Relaxed structures: I4/mcm Ta2Ni(110) on P-6m2 WC(11-20)

2 cells of Ta2Ni(110) on 3 of WC(11-20), with [1-1-1] along [1-100]; the film is strained by +2.6% and −1.1% in the plane and −0.3% along its normal. The learned potential PET-MAD placed the film on the substrate, for up to three pairs of terminations. DFT then relaxed up to 6 Å on each side of the interface, with the rest of the substrate held and the rest of the film rigid, and the same atoms of each slab alone.

The interface (24 C, 12 Ni, 24 Ta and 24 W atoms), relaxed in r2SCAN+rVV10:
84
Lattice="0 5.0315 0 -8.4986 0 0 0 0 38.4" pbc="T T F"
C -7.081 0.961 7.705
C -4.248 0.961 7.705
C -1.415 0.961 7.705
W -5.666 2.423 7.672
W -2.833 2.423 7.672
W 0 2.423 7.672
W -5.665 0.006 8.969
W -2.832 0.006 8.969
W 0.001 0.006 8.969
C -7.083 3.365 9.001
C -4.25 3.365 9.001
C -1.417 3.365 9.001
C -7.084 0.836 10.47
C -4.251 0.836 10.47
C -1.418 0.836 10.47
W -5.666 2.526 10.47
W -2.833 2.526 10.47
W 0 2.526 10.47
W -8.498 0 11.915
W -5.665 0 11.915
W -2.832 0 11.915
C -7.084 3.351 11.919
C -4.252 3.351 11.919
C -1.419 3.351 11.919
C -7.084 0.844 13.361
C -4.248 0.844 13.36
C -1.416 0.843 13.36
W -5.667 2.518 13.379
W -2.833 2.515 13.376
W -0.001 2.515 13.377
W -5.667 0.003 14.796
C -1.417 3.343 14.841
C -7.077 3.351 14.838
C -4.257 3.351 14.836
W -2.833 5.027 14.793
W -0.001 5.028 14.794
C -7.101 0.858 16.247
C -4.234 0.857 16.244
C -1.418 0.832 16.253
W -8.496 2.524 16.322
W -5.667 2.541 16.326
W -2.834 2.517 16.313
W -5.665 0.03 17.613
W -2.799 4.971 17.642
W -0.04 4.978 17.641
C -7.103 3.417 17.803
C -4.224 3.404 17.779
C -1.416 3.254 17.893
Ta -8.353 2.228 19.245
Ta -2.957 2.205 19.227
Ta -4.28 4.502 19.86
Ta -7.071 4.679 19.866
Ta -1.42 4.703 20.5
Ta -5.668 2.065 20.9
Ni -1.427 2.155 21.438
Ni -3.491 0.903 21.673
Ni -7.832 3.317 21.7
Ni -5.68 4.606 21.865
Ta -7.89 0.865 22.439
Ta -3.464 3.358 22.436
Ta -2.058 0.834 23.793
Ta -0.772 3.418 23.802
Ta -4.977 0.91 23.876
Ta -6.35 3.29 23.888
Ta -7.794 0.856 25.21
Ta -3.545 3.372 25.21
Ni -3.545 0.857 25.991
Ni -1.421 2.115 26.003
Ni -7.794 3.373 25.991
Ni -5.67 4.63 26.003
Ta -5.668 2.114 26.756
Ta -1.419 4.63 26.756
Ta -8.47 2.066 28.137
Ta -2.875 2.161 28.136
Ta -4.221 4.582 28.137
Ta -7.125 4.677 28.136
Ta -5.671 2.116 29.468
Ta -1.422 4.632 29.468
Ni -3.549 0.855 30.346
Ni -1.422 2.113 30.329
Ni -7.798 3.37 30.346
Ni -5.671 4.629 30.329
Ta -7.794 0.856 30.769
Ta -3.545 3.372 30.769

The strained slab of I4/mcm Ta2Ni(110) alone (12 Ni and 24 Ta atoms), relaxed in r2SCAN+rVV10:
36
Lattice="0 5.0315 0 -8.4986 0 0 0 0 25.6" pbc="T T F"
Ta -8.46 2.018 7.195
Ta -2.902 2.18 7.195
Ta -4.211 4.534 7.195
Ta -7.151 4.695 7.195
Ta -5.68 2.098 8.22
Ta -1.431 4.614 8.22
Ni -1.431 2.098 9.23
Ni -5.681 4.614 9.229
Ni -3.556 0.841 9.257
Ni -7.805 3.356 9.257
Ta -7.805 0.841 9.988
Ta -3.556 3.356 9.988
Ta -2.096 0.797 11.397
Ta -5.016 0.884 11.397
Ta -6.345 3.312 11.397
Ta -0.767 3.4 11.397
Ta -7.805 0.84 12.78
Ta -3.556 3.356 12.78
Ni -3.556 0.841 13.561
Ni -1.432 2.099 13.573
Ni -7.805 3.357 13.561
Ni -5.681 4.615 13.573
Ta -5.68 2.099 14.326
Ta -1.431 4.615 14.326
Ta -8.481 2.05 15.707
Ta -2.887 2.145 15.706
Ta -4.232 4.566 15.707
Ta -7.136 4.661 15.706
Ta -5.682 2.1 17.039
Ta -1.433 4.616 17.039
Ni -3.56 0.839 17.916
Ni -1.433 2.097 17.899
Ni -7.809 3.355 17.916
Ni -5.682 4.613 17.899
Ta -7.805 0.841 18.339
Ta -3.556 3.356 18.339

The interface (24 C, 12 Ni, 24 Ta and 24 W atoms), relaxed in r2SCAN+rVV10:
84
Lattice="0 5.0315 0 -8.4986 0 0 0 0 36" pbc="T T F"
C -7.081 0.961 6.595
C -4.248 0.961 6.595
C -1.415 0.961 6.595
W -5.666 2.423 6.563
W -2.833 2.423 6.563
W 0 2.423 6.563
W -5.665 0.006 7.86
W -2.832 0.006 7.86
W 0.001 0.006 7.86
C -7.083 3.365 7.891
C -4.25 3.365 7.891
C -1.417 3.365 7.891
C -7.084 0.836 9.361
C -4.251 0.836 9.361
C -1.418 0.836 9.361
W -5.666 2.526 9.361
W -2.833 2.526 9.361
W 0 2.526 9.361
W -8.498 0 10.805
W -5.665 0 10.805
W -2.832 0 10.805
C -7.084 3.351 10.81
C -4.252 3.351 10.81
C -1.419 3.351 10.81
C -7.08 0.842 12.247
C -4.238 0.841 12.255
C -1.419 0.837 12.258
W -5.66 2.52 12.253
W -2.828 2.514 12.273
W 0 2.511 12.264
W -5.654 0.015 13.682
C -1.419 3.336 13.74
C -7.078 3.361 13.686
C -4.231 3.358 13.717
W -2.823 5.027 13.72
W -0.002 5.029 13.697
C -7.073 0.872 15.122
W -5.651 2.564 15.145
C -1.423 0.823 15.193
C -4.216 0.858 15.168
W -8.491 2.492 15.178
W -2.83 2.503 15.245
C -7.011 3.446 16.419
W -5.652 0.115 16.537
W -8.44 4.925 16.528
C -1.371 3.385 16.614
W -2.848 4.949 16.625
C -4.329 3.425 16.657
Ta -1.264 1.662 18.031
Ta -5.966 3.17 18.194
Ni -3.585 2.583 18.421
Ni -1.434 4.007 18.619
Ni -5.724 0.926 18.847
Ni -7.831 0.034 18.914
Ta -3.568 0.041 19.538
Ta -7.925 2.517 19.884
Ta -2.211 2.497 20.854
Ta -0.869 0.059 20.958
Ta -5.011 2.481 20.963
Ta -6.397 4.884 21.052
Ta -3.601 4.988 22.307
Ta -7.876 2.474 22.452
Ni -5.742 1.222 23.161
Ni -3.616 2.48 23.15
Ni -1.492 3.737 23.161
Ni -7.866 4.995 23.15
Ta -1.492 1.22 23.944
Ta -5.741 3.736 23.944
Ta -4.283 1.166 25.288
Ta -7.2 1.279 25.288
Ta -0.033 3.682 25.288
Ta -2.95 3.795 25.288
Ta -1.492 1.218 26.721
Ta -5.742 3.734 26.721
Ni -5.739 1.219 27.425
Ni -3.615 2.477 27.434
Ni -1.49 3.735 27.425
Ni -7.864 4.993 27.434
Ta -7.863 2.478 28.459
Ta -3.614 4.994 28.459
Ta -0.847 0.065 29.457
Ta -2.132 2.381 29.454
Ta -5.097 2.58 29.457
Ta -6.381 4.896 29.454

The strained slab of I4/mcm Ta2Ni(110) alone (12 Ni and 24 Ta atoms), relaxed in r2SCAN+rVV10:
36
Lattice="0 5.0315 0 -8.4986 0 0 0 0 25.6" pbc="T T F"
Ta -1.367 1.22 7.208
Ta -5.616 3.735 7.208
Ni -5.616 1.22 7.633
Ni -1.367 3.735 7.633
Ni -3.492 2.478 7.655
Ni -7.741 4.993 7.655
Ta -7.741 2.478 8.528
Ta -3.492 4.994 8.528
Ta -0.699 0.005 9.853
Ta -2.035 2.434 9.853
Ta -4.949 2.522 9.853
Ta -6.284 4.951 9.853
Ta -7.741 2.478 11.265
Ta -3.492 4.994 11.265
Ni -5.617 1.22 12.043
Ni -3.491 2.478 12.032
Ni -1.367 3.736 12.043
Ni -7.741 4.994 12.032
Ta -1.366 1.219 12.826
Ta -5.616 3.734 12.826
Ta -4.158 1.164 14.17
Ta -7.075 1.278 14.17
Ta -8.407 3.68 14.17
Ta -2.825 3.793 14.17
Ta -1.367 1.216 15.603
Ta -5.616 3.732 15.603
Ni -5.614 1.217 16.307
Ni -3.49 2.475 16.316
Ni -1.364 3.733 16.307
Ni -7.739 4.991 16.316
Ta -7.738 2.476 17.341
Ta -3.489 4.992 17.341
Ta -0.722 0.063 18.339
Ta -2.007 2.379 18.336
Ta -4.971 2.579 18.339
Ta -6.256 4.895 18.336
